Relaxed structures: Fd-3m La2Zr2O7(110) on Fm-3m NaCl(110)

1 cell of La2Zr2O7(110) on 4 of NaCl(110), with [1-10] along [1-10]; the film is strained by +3.0% and +3.0% in the plane and −1.8% along its normal. The learned potential PET-MAD placed the film on the substrate, for up to three pairs of terminations. DFT then relaxed up to 6 Å on each side of the interface, with the rest of the substrate held and the rest of the film rigid, and the same atoms of each slab alone.

The interface (40 Cl, 20 La, 40 Na, 70 O and 20 Zr atoms), relaxed in r2SCAN+rVV10:
190
Lattice="7.8509 0 0 0 11.1029 0 0 0 51.84" pbc="T T F"
Cl 1.968 0 6.514
Cl 5.893 0 6.514
Cl 1.968 5.551 6.514
Cl 5.893 5.551 6.514
Na 1.958 2.779 6.714
Na 5.884 2.779 6.714
Na 1.958 8.33 6.714
Na 5.884 8.33 6.714
Na 0.006 0.002 8.433
Na 3.932 0.002 8.433
Na 0.006 5.554 8.433
Na 3.932 5.554 8.433
Cl 3.924 2.776 8.527
Cl 7.85 2.776 8.527
Cl 3.924 8.328 8.527
Cl 7.85 8.328 8.527
Cl 1.964 0 10.453
Cl 5.889 0 10.453
Na 1.959 2.776 10.501
Na 5.885 2.776 10.501
Cl 1.964 5.551 10.453
Cl 5.889 5.551 10.453
Na 1.959 8.328 10.501
Na 5.885 8.328 10.501
Na 0 0 12.435
Na 3.926 0 12.435
Cl 0 2.776 12.435
Cl 3.926 2.776 12.435
Na 0 5.551 12.435
Na 3.926 5.551 12.435
Cl 0 8.327 12.435
Cl 3.926 8.327 12.435
Cl 1.963 0 14.398
Cl 5.888 0 14.398
Na 1.963 2.776 14.398
Na 5.888 2.776 14.398
Cl 1.963 5.551 14.398
Cl 5.888 5.551 14.398
Na 1.963 8.327 14.398
Na 5.888 8.327 14.398
Na 0 0 16.361
Na 3.926 0 16.361
Cl 0 2.776 16.361
Cl 3.926 2.776 16.361
Na 0 5.551 16.361
Na 3.926 5.551 16.361
Cl 0 8.327 16.361
Cl 3.926 8.327 16.361
Cl 1.963 0 18.323
Cl 5.888 0 18.323
Na 1.963 2.776 18.323
Na 5.888 2.776 18.323
Cl 1.963 5.551 18.323
Cl 5.888 5.551 18.323
Na 1.963 8.327 18.323
Na 5.888 8.327 18.323
Cl 0.048 8.355 20.236
Cl 3.949 8.351 20.229
Na 3.872 0.053 20.308
Na 7.84 0.067 20.322
Cl 3.896 2.798 20.334
Na 3.92 5.543 20.286
Na 0.021 5.554 20.295
Cl 7.848 2.814 20.35
Na 2.068 8.397 22.144
Na 5.975 8.398 22.09
Cl 5.793 0.068 22.241
Cl 2.029 5.611 22.334
Cl 5.861 5.61 22.257
Cl 1.886 0.038 22.414
Na 5.822 2.836 22.402
Na 1.949 2.817 22.453
Na 7.805 5.495 24.046
Cl 0.129 8.252 23.965
Cl 4.153 8.415 23.987
Na 7.5 0.144 24.271
Na 3.857 0.239 24.372
Cl 7.783 2.859 24.354
Cl 3.892 2.963 24.4
Na 4.003 5.691 24.375
O 6.396 10.469 26.116
O 3.2 10.234 26.335
La 1.427 8.682 26.501
Zr 5.048 9.058 26.501
O 3.401 7.429 26.805
O 6.429 7.538 26.837
La 6.906 0.582 28.236
O 1.056 6.925 28.199
La 2.937 0.617 28.31
O 1.012 2.1 28.327
O 0.998 10.139 28.263
O 4.942 1.77 28.432
Zr 6.858 6.359 28.439
O 4.996 9.727 28.361
O 4.983 5.464 28.454
Zr 3.104 6.283 28.48
O 2.612 4.701 29.701
O 7.323 4.738 29.686
O 3.306 7.591 29.934
O 6.631 7.607 29.941
Zr 1.014 3.266 30.039
La 4.992 3.372 30.016
La 0.997 9.042 30.252
Zr 4.951 9.036 30.264
O 2.619 1.983 30.544
O 7.25 2.009 30.541
O 3.332 10.304 30.499
O 6.571 10.305 30.515
O 1.027 10.828 32.048
Zr 2.99 0.593 32.052
Zr 6.915 0.595 32.053
O 4.953 1.462 32.057
O 1.028 4.263 32.053
O 4.953 4.785 32.053
La 2.989 6.143 32.052
La 6.915 6.146 32.053
O 1.027 7.504 32.052
O 4.951 8.026 32.051
O 2.64 1.989 33.603
O 7.265 1.989 33.602
O 3.338 10.3 33.604
O 6.567 10.298 33.601
Zr 1.029 3.369 33.925
La 4.953 3.37 33.925
La 1.027 8.921 33.923
Zr 4.951 8.921 33.925
O 2.64 4.749 34.248
O 7.268 4.753 34.247
O 3.336 7.539 34.244
O 6.565 7.54 34.247
La 2.99 0.594 35.797
La 6.915 0.592 35.797
O 4.952 1.952 35.796
O 1.025 2.474 35.796
O 4.952 5.276 35.793
Zr 2.99 6.147 35.797
Zr 6.915 6.144 35.797
O 1.028 7.013 35.802
O 4.954 9.814 35.797
O 1.028 10.336 35.797
O 2.641 4.746 37.345
O 7.263 4.749 37.349
O 3.339 7.541 37.346
O 6.565 7.541 37.347
Zr 1.026 3.37 37.669
La 4.953 3.369 37.668
La 1.027 8.921 37.669
Zr 4.954 8.92 37.669
O 2.64 1.988 37.991
O 7.262 1.987 37.988
O 3.343 10.304 37.991
O 6.565 10.301 37.992
Zr 2.99 0.593 39.541
Zr 6.915 0.595 39.541
O 4.953 1.462 39.546
O 1.028 4.263 39.541
O 4.953 4.785 39.541
La 2.989 6.143 39.541
La 6.915 6.146 39.542
O 1.027 7.504 39.541
O 4.951 8.026 39.54
O 1.027 10.828 39.537
O 7.281 1.992 41.049
O 2.613 1.969 41.066
O 3.32 10.281 41.063
O 6.582 10.281 41.062
La 1.002 9.041 41.313
Zr 4.947 9.028 41.308
Zr 1.017 3.266 41.577
La 4.981 3.398 41.612
O 3.32 7.584 41.656
O 6.602 7.6 41.657
O 2.595 4.721 41.926
O 7.316 4.734 41.933
O 4.949 1.777 43.17
O 4.963 5.485 43.157
Zr 3.088 6.327 43.154
Zr 6.836 6.37 43.18
O 4.954 9.827 43.192
La 2.956 0.606 43.298
O 1.025 2.115 43.301
O 1.048 10.108 43.311
La 6.911 0.552 43.367
O 1.04 6.969 43.391
O 3.373 7.534 44.776
O 6.415 7.563 44.756
Zr 4.988 9.112 45.001
La 1.296 8.743 45.079
O 3.171 10.156 45.298
O 6.544 10.326 45.34

The strained slab of Fd-3m La2Zr2O7(110) alone (20 La, 70 O and 20 Zr atoms), relaxed in r2SCAN+rVV10:
110
Lattice="7.8509 0 0 0 11.1029 0 0 0 33.6" pbc="T T F"
O 3.207 10.247 7.307
O 6.584 10.392 7.277
La 1.315 8.858 7.525
Zr 5.021 9.208 7.594
O 3.383 7.606 7.81
O 6.434 7.637 7.842
La 6.946 0.657 9.25
O 1.055 7.122 9.239
La 2.98 0.701 9.322
O 1.044 2.195 9.308
O 1.066 10.243 9.288
O 4.973 1.885 9.4
Zr 3.109 6.421 9.448
Zr 6.86 6.466 9.425
O 4.967 9.909 9.405
O 4.982 5.587 9.473
O 2.601 4.813 10.659
O 7.339 4.82 10.655
O 3.333 7.687 10.941
O 6.627 7.697 10.947
Zr 1.04 3.362 11.025
La 5.019 3.484 10.998
La 1.03 9.111 11.263
Zr 4.972 9.12 11.292
O 2.647 2.069 11.527
O 7.28 2.094 11.538
O 3.349 10.384 11.527
O 6.6 10.383 11.523
Zr 3.01 0.683 13.058
Zr 6.936 0.686 13.058
O 4.973 1.552 13.063
O 1.048 4.354 13.058
O 4.974 4.876 13.058
La 3.01 6.234 13.058
La 6.935 6.237 13.058
O 1.047 7.594 13.057
O 4.971 8.116 13.057
O 1.047 10.918 13.054
O 2.66 2.08 14.608
O 7.285 2.08 14.607
O 3.358 10.391 14.61
O 6.587 10.388 14.606
Zr 1.049 3.459 14.93
La 4.973 3.46 14.93
La 1.047 9.011 14.929
Zr 4.972 9.012 14.93
O 3.356 7.629 15.249
O 2.66 4.84 15.253
O 7.289 4.843 15.252
O 6.586 7.63 15.252
La 3.01 0.685 16.803
La 6.935 0.682 16.802
O 4.973 2.043 16.802
O 1.045 2.565 16.801
O 4.973 5.367 16.798
Zr 3.01 6.237 16.802
Zr 6.936 6.234 16.802
O 1.048 7.104 16.807
O 4.974 9.905 16.802
O 1.048 10.427 16.802
O 2.661 4.837 18.351
O 7.283 4.839 18.354
O 3.36 7.631 18.352
O 6.586 7.631 18.353
Zr 1.046 3.46 18.674
La 4.973 3.46 18.673
La 1.048 9.012 18.675
Zr 4.975 9.011 18.675
O 2.66 2.079 18.996
O 7.282 2.078 18.994
O 3.363 10.395 18.996
O 6.585 10.391 18.997
Zr 3.01 0.683 20.546
Zr 6.936 0.686 20.546
O 1.048 4.354 20.546
O 4.974 4.876 20.547
La 3.01 6.234 20.546
La 6.935 6.237 20.547
O 1.047 7.594 20.546
O 4.971 8.116 20.545
O 1.047 10.918 20.543
O 4.973 1.552 20.551
O 2.634 2.059 22.072
O 7.301 2.083 22.054
O 3.341 10.372 22.068
O 6.602 10.372 22.068
La 1.022 9.131 22.319
Zr 4.967 9.119 22.314
Zr 1.037 3.356 22.582
La 5.002 3.488 22.617
O 3.34 7.675 22.661
O 6.622 7.69 22.662
O 2.615 4.812 22.931
O 7.336 4.824 22.939
O 4.969 1.867 24.175
O 4.983 5.576 24.162
Zr 3.108 6.418 24.159
Zr 6.856 6.461 24.185
O 4.975 9.918 24.198
La 2.976 0.697 24.303
O 1.046 2.206 24.306
O 1.068 10.199 24.316
La 6.931 0.643 24.373
O 1.061 7.06 24.397
O 3.393 7.624 25.782
O 6.435 7.653 25.761
Zr 5.008 9.203 26.007
La 1.316 8.833 26.085
O 3.191 10.246 26.303
O 6.565 10.417 26.346
